Relaxed crystal structures

Zr2Ti3Si4 (P21/c), relaxed in r2SCAN:
{"group": "P2_1/c", "cell": {"a": 6.823, "b": 6.817, "c": 6.637, "beta": 109}, "sites": [["Zr", "4e", 0.3081, 0.1722, 0.4346], ["Ti", "2a", 0, 0, 0], ["Ti", "4e", 0.2483, 0.677, 0.2539], ["Si", "4e", 0.0065, 0.1252, 0.6302], ["Si", "4e", 0.4214, 0.5359, 0.6402]]}

Ti2WHg (P4/mmm), relaxed in r2SCAN:
{"group": "P4/mmm", "cell": {"a": 3.263, "c": 6.436}, "sites": [["Ti", "2g", 0, 0, 0.2233], ["W", "1c", 0.5, 0.5, 0], ["Hg", "1d", 0.5, 0.5, 0.5]]}

Ti13Pb3 (Pmm2), relaxed in r2SCAN:
{"group": "Pmm2", "cell": {"a": 4.764, "b": 6.202, "c": 10.01}, "sites": [["Ti", "1a", 0, 0, 0], ["Ti", "1a", 0, 0, 0.471], ["Ti", "1b", 0, 0.5, 0.5015], ["Ti", "1c", 0.5, 0, 0.2872], ["Ti", "1d", 0.5, 0.5, 0.7727], ["Ti", "2g", 0, 0.2415, 0.2376], ["Ti", "2g", 0, 0.2367, 0.7208], ["Ti", "2h", 0.5, 0.2518, 0.0508], ["Ti", "2h", 0.5, 0.2301, 0.5429], ["Pb", "1b", 0, 0.5, 0.971], ["Pb", "1c", 0.5, 0, 0.8076], ["Pb", "1d", 0.5, 0.5, 0.3041]]}
